Relaxed structures: GaN/Al0.5Ga0.5N on GaN(0001)

Each layer is strained to the substrate's lattice, and an alloy is one quasirandom cell.

A superlattice of the two layers (Al12Ga36N48), relaxed in r2SCAN:
96
Lattice="6.364 0 0 -3.182 5.5114 0 0 0 30.6939" pbc="T T T"
N 3.177 1.838 0.609
N 0.003 1.838 0.663
N -1.591 4.593 0.658
N 1.59 4.589 0.661
Ga 1.597 0.921 1.284
Ga 4.766 0.922 1.276
Ga -0.001 3.674 1.293
Ga 3.182 3.667 1.282
N 1.593 0.919 3.241
N 4.77 0.92 3.236
N -0.001 3.674 3.246
N 3.182 3.671 3.239
Ga -0.001 1.836 3.873
Ga 3.182 1.837 3.879
Ga -1.593 4.593 3.875
Ga 1.591 4.594 3.873
N -0.001 1.836 5.83
N 3.182 1.837 5.834
N -1.592 4.593 5.832
N 1.591 4.593 5.83
Ga 1.59 0.919 6.466
Ga 4.773 0.918 6.466
Ga 0 3.674 6.462
Ga 3.181 3.675 6.466
N 1.59 0.919 8.423
N 4.773 0.919 8.423
N 0 3.674 8.42
N 3.181 3.674 8.423
Ga -0.001 1.838 9.056
Ga 3.182 1.837 9.056
Ga -1.591 4.593 9.055
Ga 1.59 4.593 9.057
N -0.001 1.838 11.014
N 3.182 1.837 11.014
N -1.591 4.593 11.01
N 1.59 4.593 11.014
Ga 1.59 0.917 11.644
Ga 4.773 0.919 11.65
Ga -0.002 3.675 11.647
Ga 3.183 3.675 11.644
N 1.59 0.916 13.599
N 4.773 0.918 13.609
N -0.002 3.675 13.604
N 3.183 3.676 13.599
Ga 0.003 1.838 14.238
Ga 3.178 1.839 14.232
Ga -1.593 4.594 14.243
Ga 1.592 4.59 14.237
N 0.035 1.855 16.199
N 3.145 1.858 16.187
N -1.593 4.594 16.213
N 1.593 4.553 16.196
Al 1.595 0.919 16.777
Ga 4.768 0.919 16.783
Al -0.001 3.676 16.768
Al 3.183 3.671 16.774
N 1.63 0.938 18.671
N 4.737 0.937 18.733
N 3.182 3.633 18.666
N 0.001 3.678 18.655
Ga 0.009 1.84 19.298
Al 3.175 1.844 19.305
Ga -1.594 4.593 19.297
Ga 1.596 4.584 19.313
N 0.005 1.839 21.243
N 3.177 1.881 21.206
N -1.627 4.576 21.253
N 1.626 4.571 21.273
Ga 1.599 0.92 21.865
Ga 4.765 0.927 21.856
Ga -0.005 3.677 21.869
Al 3.187 3.668 21.857
N 1.594 0.917 23.829
N 4.772 0.96 23.815
N -0.037 3.655 23.821
N 3.223 3.651 23.754
Al 0.004 1.836 24.389
Al 3.18 1.844 24.38
Al -1.597 4.591 24.389
Ga 1.601 4.587 24.383
N 0.036 1.854 26.278
N 3.146 1.862 26.267
N -1.596 4.593 26.291
N 1.597 4.553 26.33
Al 1.594 0.92 26.868
Ga 4.77 0.927 26.886
Al -0.006 3.671 26.867
Al 3.189 3.668 26.884
N 1.629 0.938 28.766
N 4.738 0.94 28.832
N 3.186 3.63 28.776
N -0.003 3.673 28.752
Ga 0.009 1.839 29.406
Al 3.175 1.839 29.405
Ga -1.591 4.594 29.399
Ga 1.592 4.584 29.403
